Relaxed structures from a DFT study of gaseous ZnEt2; name: diethylzinc (DEZ)

They can include metastable forms and fragments. An ion may have rearranged or come apart. Learned potentials proposed many of the starting structures.

The neutral form of ZnEt2 (4 C, 10 H and 1 Zn atoms, singlet), relaxed in ωB97X-D3(BJ):
15
pbc="F F F"
Zn 0.334 0.524 0.279
C 0.297 0.451 -2.674
C 0.426 1.396 -1.468
H 0.357 0.99 -3.636
H 1.094 -0.312 -2.686
H -0.664 -0.092 -2.671
H -0.363 2.17 -1.514
H 1.38 1.952 -1.529
C -0.888 -1.376 2.181
C 0.244 -0.348 2.026
H -0.8 -2.199 1.452
H -0.898 -1.838 3.185
H -1.882 -0.921 2.03
H 0.146 0.436 2.8
H 1.218 -0.832 2.226

The cation of ZnEt2 (4 C, 10 H and 1 Zn atoms, charge +1, doublet), relaxed in ωB97X-D3(BJ):
15
pbc="F F F"
Zn 0.402 -0.141 -0.567
C 1.634 1.459 1.589
C 1.804 1.21 0.115
H 0.663 1.911 1.841
H 2.411 2.189 1.892
H 1.793 0.559 2.201
H 2.723 0.683 -0.185
H 1.577 2.058 -0.55
C -2.351 -1.21 -0.58
C -1.017 -1.483 -1.221
H -2.759 -0.221 -0.838
H -2.336 -1.329 0.514
H -3.065 -1.961 -0.971
H -0.954 -1.299 -2.306
H -0.525 -2.425 -0.934
